Relaxed structures: R-3c Al2O3(01-12) on I-42m NiSi3P4(102)

3 cells of Al2O3(01-12) on 1 of NiSi3P4(102), with [01-1-1] along [010]; the film is strained by +2.5% and +0.8% in the plane and −0.9% along its normal. The learned potential PET-MAD placed the film on the substrate, for up to three pairs of terminations. DFT then relaxed up to 6 Å on each side of the interface, with the rest of the substrate held and the rest of the film rigid, and the same atoms of each slab alone.

The interface (60 Al, 13 Ni, 90 O, 52 P and 39 Si atoms), relaxed in r2SCAN+rVV10:
254
Lattice="5.1548 0 0 0 14.6 0 0 0 53.76" pbc="T T F"
P 1.194 1.849 6.606
P 1.347 5.435 7.189
P 1.139 9.335 7.277
P 1.273 12.862 7.359
Si 0.593 3.485 7.915
Ni 0.561 7.343 7.91
Si 0.567 0.312 7.994
Si 0.396 11.055 8.462
Ni 2.15 1.862 8.909
Si 2.522 5.512 9.029
Si 2.401 8.995 9.041
P 3.768 0.256 9.125
P 3.755 3.537 9.096
P 3.929 7.311 9.063
Si 2.579 12.913 9.155
P 3.577 10.94 9.37
Ni 0.059 11.024 10.834
P 1.27 1.906 10.928
Si 5.077 3.7 10.927
Si 5.069 0.112 10.97
P 1.344 5.462 11.033
Si 0.009 7.294 10.959
P 1.24 9.179 10.985
P 1.217 12.854 10.993
P 3.91 11.01 12.714
Si 2.577 1.87 12.79
P 3.823 3.772 12.775
Ni 2.577 5.52 12.79
P 3.823 7.268 12.805
Si 2.577 9.17 12.79
Si 2.577 12.82 12.79
P 3.91 0.03 12.867
P 1.332 5.53 14.539
Ni 0 0.04 14.615
P 1.245 1.788 14.63
Si 0 3.69 14.615
Si 0 7.34 14.615
Si 0 10.99 14.615
P 1.245 12.892 14.601
P 1.332 9.15 14.692
P 3.91 0.05 16.364
Si 2.577 1.86 16.441
Si 2.577 5.51 16.441
P 3.823 7.412 16.425
Ni 2.577 9.16 16.441
Si 2.577 12.81 16.441
P 3.91 3.67 16.517
P 3.823 10.908 16.455
P 1.332 9.17 18.189
Si 0 0.03 18.265
P 1.245 1.932 18.25
Ni 0 3.68 18.265
P 1.245 5.428 18.28
Si 0 7.33 18.265
Si 0 10.98 18.265
P 1.332 12.79 18.342
P 3.91 3.69 20.014
Si 2.577 1.85 20.09
Si 2.577 5.5 20.09
Si 2.577 9.15 20.09
P 3.823 11.052 20.075
Ni 2.577 12.8 20.09
P 3.823 14.548 20.105
P 3.91 7.31 20.167
P 1.332 12.81 21.839
Si 0 0.02 21.915
Si 0 3.67 21.915
P 1.245 5.572 21.9
Ni 0 7.32 21.915
P 1.245 9.068 21.93
Si 0 10.97 21.915
P 1.332 1.83 21.992
P 3.823 0.092 23.726
Ni 2.577 1.84 23.74
Si 2.577 5.49 23.74
P 3.91 7.33 23.664
Si 2.577 9.14 23.74
Si 2.577 12.79 23.74
P 3.823 3.588 23.755
P 3.91 10.95 23.817
P 1.315 1.883 25.452
Ni 0.058 10.937 25.488
P 1.238 12.713 25.511
Si 0.017 0.026 25.559
Si 5.136 7.285 25.621
P 1.264 9.174 25.582
Si 5.113 3.686 25.651
P 1.353 5.472 25.713
P 3.947 10.977 27.209
Si 2.536 12.722 27.323
Si 2.498 1.841 27.387
Si 2.659 9.161 27.402
P 3.852 14.585 27.431
P 3.754 3.741 27.512
Ni 2.541 5.513 27.512
P 3.866 7.222 27.532
Ni 0.169 0.001 28.93
P 1.158 12.754 29.003
P 1.259 1.767 29.202
P 1.315 9.312 29.247
Si 0.054 3.625 29.314
Si 0.151 7.377 29.317
Si 4.921 11.033 29.25
P 1.333 5.446 29.383
O 4.504 7.799 30.676
O 4.729 3.479 30.962
O 2.209 2.853 31.521
Al 3.991 11.802 31.53
O 2.275 12.502 31.502
O 4.814 13.401 31.467
O 2.068 7.59 31.612
Al 1.423 4.447 31.673
Al 1.637 9.319 31.725
Al 1.357 14.053 31.67
Al 3.845 2.057 31.787
Al 3.715 6.849 31.882
O 2.809 0.544 32.303
O 0.198 1.088 32.342
O 3.047 10.227 32.325
O 0.388 10.677 32.307
O 0.141 5.828 32.391
O 2.826 5.363 32.459
Al 1.605 2.026 33.061
Al 1.439 6.889 33.142
Al 1.789 11.83 33.121
Al 4.28 14.144 33.071
Al 4.257 4.478 33.235
Al 4.389 9.441 33.239
O 3.594 2.801 33.515
O 0.864 3.736 33.472
O 3.703 7.724 33.51
O 0.93 8.622 33.517
O 0.994 13.479 33.536
O 3.584 12.48 33.566
O 4.368 0.36 34.808
O 1.792 1.334 34.797
O 1.777 6.197 34.805
O 1.815 11.035 34.813
O 4.365 5.266 34.863
O 4.404 10.137 34.88
Al 3.62 2.037 35.173
Al 1.039 4.479 35.192
Al 3.624 6.963 35.183
Al 1.065 9.385 35.222
Al 3.638 11.825 35.225
Al 1.042 14.235 35.181
O 5.061 3.02 35.892
O 2.486 3.561 35.874
O 5.075 7.892 35.904
O 2.499 8.417 35.877
O 5.074 12.754 35.922
O 2.486 13.288 35.909
Al 1.353 2.071 36.581
Al 3.93 4.511 36.582
Al 1.353 6.937 36.581
Al 3.93 9.378 36.582
Al 1.353 11.804 36.581
Al 3.93 14.244 36.582
O 0.598 0.382 36.94
O 3.174 1.332 36.939
O 0.598 5.248 36.94
O 3.174 6.199 36.939
O 0.598 10.115 36.94
O 3.174 11.066 36.939
O 1.447 2.816 38.277
O 4.022 3.766 38.276
O 1.447 7.683 38.277
O 4.022 8.632 38.276
O 1.447 12.55 38.277
O 4.022 13.499 38.276
Al 3.265 2.077 38.635
Al 0.689 4.504 38.636
Al 3.265 6.944 38.635
Al 0.689 9.371 38.636
Al 3.265 11.81 38.635
Al 0.689 14.237 38.636
O 2.131 0.586 39.328
O 4.711 1.129 39.327
O 2.131 5.452 39.328
O 4.711 5.996 39.327
O 2.131 10.319 39.328
O 4.711 10.863 39.327
Al 0.997 2.078 40.021
Al 3.575 4.504 40.02
Al 0.997 6.944 40.021
Al 3.575 9.371 40.02
Al 0.997 11.811 40.021
Al 3.575 14.237 40.02
O 2.821 2.815 40.379
O 0.242 3.766 40.378
O 2.821 7.682 40.379
O 0.242 8.632 40.378
O 2.821 12.548 40.379
O 0.242 13.499 40.378
O 3.669 0.383 41.716
O 1.089 1.332 41.715
O 3.669 5.25 41.716
O 1.089 6.199 41.715
O 3.669 10.116 41.716
O 1.089 11.066 41.715
Al 2.912 2.071 42.074
Al 0.332 4.51 42.074
Al 2.912 6.937 42.074
Al 0.332 9.377 42.074
Al 2.912 11.804 42.074
Al 0.332 14.244 42.074
O 4.354 3.019 42.767
O 1.778 3.562 42.766
O 4.354 7.886 42.767
O 1.778 8.429 42.766
O 4.354 12.752 42.767
O 1.778 13.296 42.766
Al 0.641 2.072 43.455
Al 3.219 4.509 43.455
Al 0.641 6.939 43.455
Al 3.219 9.376 43.455
Al 0.641 11.806 43.455
Al 3.219 14.242 43.455
O 5.042 0.391 43.848
O 2.465 1.324 43.848
O 5.042 5.257 43.848
O 2.465 6.19 43.848
O 5.042 10.124 43.848
O 2.465 11.057 43.848
O 0.698 2.826 45.105
O 3.275 3.756 45.105
O 0.698 7.693 45.105
O 3.275 8.623 45.105
O 0.698 12.559 45.105
O 3.275 13.489 45.105
Al 2.556 2.056 45.569
Al 5.134 4.526 45.569
Al 2.556 6.922 45.569
Al 5.134 9.393 45.569
Al 2.556 11.789 45.569
Al 5.134 14.26 45.569
O 1.418 0.598 46.338
O 3.996 1.116 46.337
O 1.418 5.465 46.338
O 3.996 5.983 46.337
O 1.418 10.332 46.338
O 3.996 10.849 46.337
Al 0.309 2.223 46.813
Al 2.886 4.358 46.813
Al 0.309 7.09 46.813
Al 2.886 9.225 46.813
Al 0.309 11.956 46.813
Al 2.886 14.092 46.813
O 1.988 2.866 47.218
O 4.565 3.716 47.217
O 1.988 7.733 47.218
O 4.565 8.582 47.217
O 1.988 12.6 47.218
O 4.565 13.449 47.217

The strained slab of R-3c Al2O3(01-12) alone (60 Al and 90 O atoms), relaxed in r2SCAN+rVV10:
150
Lattice="5.1548 0 0 0 14.6 0 0 0 28.8" pbc="T T F"
O 2.275 2.922 6.518
O 4.853 3.77 6.518
O 2.275 7.789 6.518
O 4.853 8.637 6.518
O 2.275 12.655 6.518
O 4.853 13.503 6.518
Al 3.956 2.277 6.919
Al 1.378 4.415 6.919
Al 3.956 7.144 6.919
Al 1.378 9.281 6.92
Al 3.955 12.011 6.919
Al 1.378 14.148 6.919
O 2.847 0.653 7.401
O 0.27 1.171 7.4
O 2.847 5.52 7.401
O 0.27 6.038 7.4
O 2.847 10.387 7.4
O 0.269 10.905 7.401
Al 1.711 2.112 8.162
Al 4.289 4.58 8.162
Al 1.711 6.978 8.162
Al 4.289 9.446 8.162
Al 1.711 11.845 8.162
Al 4.289 14.313 8.162
O 3.571 2.879 8.628
O 0.994 3.812 8.628
O 3.571 7.746 8.629
O 0.994 8.679 8.629
O 3.572 12.612 8.628
O 0.994 13.546 8.628
O 4.378 0.445 9.879
O 1.8 1.38 9.879
O 4.378 5.312 9.879
O 1.801 6.246 9.879
O 4.378 10.178 9.879
O 1.801 11.113 9.879
Al 3.626 2.128 10.281
Al 1.048 4.564 10.281
Al 3.626 6.995 10.281
Al 1.048 9.431 10.281
Al 3.626 11.861 10.281
Al 1.048 14.297 10.281
O 5.065 3.077 10.977
O 2.488 3.614 10.976
O 5.065 7.944 10.977
O 2.488 8.481 10.977
O 5.065 12.81 10.977
O 2.487 13.348 10.977
Al 1.35 2.126 11.647
Al 3.927 4.566 11.648
Al 1.35 6.992 11.647
Al 3.927 9.433 11.648
Al 1.35 11.859 11.647
Al 3.927 14.299 11.648
O 0.596 0.437 12.006
O 3.171 1.387 12.005
O 0.596 5.303 12.006
O 3.171 6.254 12.005
O 0.596 10.17 12.006
O 3.171 11.121 12.005
O 1.444 2.871 13.343
O 4.019 3.821 13.342
O 1.444 7.738 13.343
O 4.019 8.687 13.342
O 1.444 12.605 13.343
O 4.019 13.554 13.342
Al 3.262 2.132 13.701
Al 0.687 4.559 13.701
Al 3.262 6.999 13.701
Al 0.687 9.426 13.701
Al 3.262 11.865 13.701
Al 0.687 14.292 13.701
O 2.128 0.641 14.394
O 4.708 1.184 14.393
O 2.128 5.507 14.394
O 4.708 6.051 14.393
O 2.128 10.374 14.394
O 4.708 10.918 14.393
Al 0.995 2.133 15.087
Al 3.572 4.559 15.086
Al 0.995 6.999 15.087
Al 3.572 9.426 15.086
Al 0.995 11.866 15.087
Al 3.572 14.292 15.086
O 2.818 2.87 15.445
O 0.239 3.821 15.444
O 2.818 7.737 15.445
O 0.239 8.687 15.444
O 2.818 12.603 15.445
O 0.239 13.554 15.444
O 3.667 0.438 16.782
O 1.086 1.387 16.781
O 3.667 5.305 16.782
O 1.086 6.254 16.781
O 3.667 10.171 16.782
O 1.086 11.121 16.781
Al 2.909 2.126 17.14
Al 0.329 4.565 17.139
Al 2.909 6.992 17.14
Al 0.329 9.432 17.139
Al 2.909 11.859 17.14
Al 0.329 14.299 17.139
O 4.351 3.074 17.833
O 1.775 3.618 17.831
O 4.351 7.941 17.833
O 1.775 8.484 17.831
O 4.351 12.807 17.833
O 1.775 13.351 17.831
Al 0.639 2.127 18.52
Al 3.216 4.564 18.52
Al 0.639 6.994 18.52
Al 3.216 9.431 18.52
Al 0.639 11.861 18.52
Al 3.216 14.297 18.52
O 5.039 0.446 18.914
O 2.462 1.379 18.914
O 5.039 5.312 18.914
O 2.462 6.245 18.914
O 5.039 10.179 18.914
O 2.462 11.112 18.914
O 0.696 2.881 20.171
O 3.272 3.811 20.171
O 0.696 7.748 20.171
O 3.272 8.678 20.171
O 0.696 12.614 20.171
O 3.272 13.544 20.171
Al 2.554 2.111 20.635
Al 5.131 4.581 20.635
Al 2.554 6.977 20.635
Al 5.131 9.448 20.635
Al 2.554 11.844 20.635
Al 5.131 14.315 20.635
O 1.415 0.653 21.404
O 3.993 1.171 21.402
O 1.415 5.52 21.404
O 3.993 6.038 21.402
O 1.415 10.387 21.404
O 3.993 10.904 21.402
Al 0.306 2.278 21.879
Al 2.883 4.413 21.879
Al 0.306 7.145 21.879
Al 2.883 9.28 21.879
Al 0.306 12.011 21.879
Al 2.883 14.147 21.879
O 1.985 2.921 22.284
O 4.562 3.771 22.283
O 1.985 7.788 22.284
O 4.562 8.637 22.283
O 1.985 12.655 22.284
O 4.562 13.504 22.283
